Relaxed structures: Fm-3m KCl(110) on P42/mnm SnO2(110)

3 cells of KCl(110) on 4 of SnO2(110), with [001] along [001]; the film is strained by +2.7% and +1.5% in the plane and −1.2% along its normal. The learned potential PET-MAD placed the film on the substrate, for up to three pairs of terminations. DFT then relaxed up to 6 Å on each side of the interface, with the rest of the substrate held and the rest of the film rigid, and the same atoms of each slab alone.

The interface (27 Cl, 27 K, 96 O and 48 Sn atoms), relaxed in r2SCAN+rVV10:
198
Lattice="6.4097 0 0 0 13.4405 0 0 0 51.84" pbc="T T F"
O 3.204 0 6.65
O 6.409 0 6.65
O 3.204 6.721 6.65
O 6.409 6.721 6.65
O 1.602 2.111 7.823
O 4.807 2.111 7.823
O 1.602 4.6 7.82
O 4.806 4.6 7.82
Sn 1.602 6.716 7.815
Sn 4.807 6.716 7.815
O 1.602 8.831 7.823
O 4.807 8.831 7.823
O 1.602 11.32 7.82
O 4.806 11.32 7.82
Sn 1.602 13.437 7.815
Sn 4.807 13.437 7.815
Sn 3.204 3.356 8.085
Sn 6.409 3.356 8.085
Sn 3.204 10.076 8.085
Sn 6.409 10.076 8.085
O 0.001 6.716 9.263
O 3.206 6.716 9.263
O 0.001 13.437 9.263
O 3.206 13.437 9.263
O -0.001 3.359 10.079
O 3.204 3.359 10.079
O -0.001 10.08 10.079
O 3.204 10.08 10.079
Sn 0 6.718 11.309
Sn 3.205 6.718 11.309
Sn 0 13.438 11.309
Sn 3.205 13.438 11.309
O 1.603 1.313 11.356
O 4.807 1.313 11.356
Sn 1.602 3.358 11.399
Sn 4.807 3.358 11.399
O 1.602 5.403 11.357
O 4.807 5.403 11.357
O 1.603 8.033 11.356
O 4.807 8.033 11.356
Sn 1.602 10.078 11.399
Sn 4.807 10.078 11.399
O 1.602 12.123 11.357
O 4.807 12.123 11.357
O 0 3.36 12.655
O 3.205 3.36 12.655
O 0 10.08 12.655
O 3.205 10.08 12.655
O 0 0 13.403
O 3.205 0 13.403
O 0 6.72 13.403
O 3.205 6.72 13.403
Sn 1.602 0 14.709
Sn 4.807 0 14.709
O 1.602 2.054 14.709
O 4.807 2.054 14.709
Sn 0 3.36 14.709
Sn 3.205 3.36 14.709
O 1.602 4.666 14.709
O 4.807 4.666 14.709
Sn 1.602 6.72 14.709
Sn 4.807 6.72 14.709
O 1.602 8.774 14.709
O 4.807 8.774 14.709
Sn 0 10.08 14.709
Sn 3.205 10.08 14.709
O 1.602 11.386 14.709
O 4.807 11.386 14.709
O 0 0 16.015
O 3.205 0 16.015
O 0 6.72 16.015
O 3.205 6.72 16.015
O 0 3.36 16.763
O 3.205 3.36 16.763
O 0 10.08 16.763
O 3.205 10.08 16.763
Sn 0 0 18.069
Sn 3.205 0 18.069
O 1.602 1.306 18.069
O 4.807 1.306 18.069
Sn 1.602 3.36 18.069
Sn 4.807 3.36 18.069
O 1.602 5.414 18.069
O 4.807 5.414 18.069
Sn 0 6.72 18.069
Sn 3.205 6.72 18.069
O 1.602 8.026 18.069
O 4.807 8.026 18.069
Sn 1.602 10.08 18.069
Sn 4.807 10.08 18.069
O 1.602 12.134 18.069
O 4.807 12.134 18.069
O 0 3.36 19.375
O 3.205 3.36 19.375
O 0 10.08 19.375
O 3.205 10.08 19.375
O 0 0 20.123
O 3.205 0 20.123
O 0 6.72 20.123
O 3.205 6.72 20.123
Sn 1.622 0.002 21.395
Sn 4.789 -0.001 21.395
O 4.806 2.05 21.432
O 1.604 2.051 21.43
O 1.604 4.671 21.429
O 4.806 4.672 21.431
Sn 1.622 6.72 21.395
Sn 4.788 6.723 21.394
O 1.605 8.762 21.399
O 4.804 8.768 21.425
Sn 0.005 10.082 21.446
O 1.605 11.401 21.399
O 4.804 11.396 21.424
Sn 0 3.361 21.462
Sn 3.205 3.361 21.466
Sn 3.199 10.082 21.455
O 0.001 0.011 22.65
O 0 6.712 22.648
O 3.206 0.027 22.775
O 3.206 6.697 22.774
O 0 3.363 23.521
O 3.209 3.364 23.519
O 0.031 10.082 23.473
O 3.176 10.083 23.48
Sn 0.005 6.763 24.593
Sn 0.006 13.407 24.596
O 4.825 7.979 24.848
Sn 4.812 10.083 24.793
O 4.827 12.187 24.849
Sn 3.205 0.021 24.861
O 1.545 1.272 24.896
Sn 1.603 3.365 24.928
Sn 4.814 3.365 24.911
O 1.545 5.457 24.891
Sn 3.203 6.707 24.859
O 1.584 7.992 24.876
O 1.585 12.177 24.877
O 4.877 1.268 24.951
O 4.874 5.463 24.953
Sn 1.612 10.085 24.99
O 3.214 3.366 26.138
O 3.28 10.083 26.077
O 6.354 10.079 26.075
O 0.001 3.372 26.183
Cl 3.153 0.13 27.364
Cl 3.129 6.592 27.37
K 6.114 1.274 27.846
K 6.123 5.525 27.83
K 4.948 10.155 28.254
Cl 1.647 10.155 28.845
K 2.956 3.437 29.745
Cl 6.148 3.416 29.981
Cl 5.74 7.599 30.071
Cl 5.733 12.679 30.106
K 2.611 7.846 30.225
K 2.605 12.447 30.258
K 6.22 10.139 31.992
Cl 2.825 1.366 32.131
Cl 2.825 5.503 32.13
K 6.035 1.255 32.289
K 6.036 5.605 32.281
Cl 3.031 10.144 32.329
K 2.938 3.43 34.394
Cl 6.143 3.43 34.394
K 2.938 7.91 34.394
Cl 6.143 7.91 34.394
K 2.938 12.39 34.394
Cl 6.143 12.39 34.394
Cl 2.938 1.19 36.574
K 6.143 1.19 36.574
Cl 2.938 5.67 36.574
K 6.143 5.67 36.574
Cl 2.938 10.15 36.574
K 6.143 10.15 36.574
K 2.938 3.43 38.754
Cl 6.143 3.43 38.754
K 2.938 7.91 38.754
Cl 6.143 7.91 38.754
K 2.938 12.39 38.754
Cl 6.143 12.39 38.754
Cl 2.938 1.19 40.934
K 6.143 1.19 40.934
Cl 2.938 5.67 40.934
K 6.143 5.67 40.934
Cl 2.938 10.15 40.934
K 6.143 10.15 40.934
Cl 6.144 3.431 43.145
Cl 6.144 7.911 43.145
Cl 6.144 12.391 43.145
K 2.944 3.432 43.156
K 2.944 7.912 43.156
K 2.944 12.392 43.156
Cl 2.939 1.195 45.24
K 6.142 1.186 45.187
Cl 2.939 5.675 45.24
K 6.142 5.666 45.187
K 6.142 10.146 45.187
Cl 2.939 10.155 45.24

The strained slab of Fm-3m KCl(110) alone (27 Cl and 27 K atoms), relaxed in r2SCAN+rVV10:
54
Lattice="6.4097 0 0 0 13.4405 0 0 0 30.72" pbc="T T F"
Cl 2.962 1.204 6.696
Cl 2.962 5.684 6.696
Cl 2.962 10.164 6.696
K 6.164 1.199 6.759
K 6.164 5.679 6.759
K 6.164 10.159 6.759
K 2.962 3.443 8.78
Cl 6.165 3.442 8.809
K 2.962 7.923 8.78
Cl 6.165 7.922 8.809
K 2.962 12.403 8.78
Cl 6.165 12.402 8.809
Cl 2.96 1.203 11.004
K 6.167 1.201 11.016
Cl 2.96 5.683 11.004
K 6.167 5.681 11.016
Cl 2.96 10.164 11.004
K 6.167 10.162 11.016
K 2.963 3.442 13.178
Cl 6.167 3.442 13.178
K 2.963 7.923 13.178
Cl 6.167 7.923 13.178
K 2.963 12.403 13.178
Cl 6.167 12.403 13.178
Cl 2.963 1.202 15.358
K 6.167 1.202 15.358
Cl 2.963 5.683 15.358
K 6.167 5.683 15.358
Cl 2.963 10.163 15.358
K 6.167 10.163 15.358
K 2.963 3.442 17.539
Cl 6.167 3.442 17.539
K 2.963 7.923 17.539
Cl 6.167 7.923 17.539
K 2.963 12.403 17.539
Cl 6.167 12.403 17.539
Cl 2.963 1.202 19.719
K 6.167 1.202 19.719
Cl 2.963 5.683 19.719
K 6.167 5.683 19.719
Cl 2.963 10.163 19.719
K 6.167 10.163 19.719
K 2.969 3.445 21.94
Cl 6.168 3.443 21.93
K 2.969 7.925 21.94
Cl 6.168 7.923 21.93
K 2.969 12.405 21.94
Cl 6.168 12.403 21.93
Cl 2.963 1.207 24.024
K 6.167 1.198 23.971
Cl 2.963 5.687 24.024
K 6.167 5.678 23.971
Cl 2.963 10.168 24.024
K 6.167 10.159 23.971
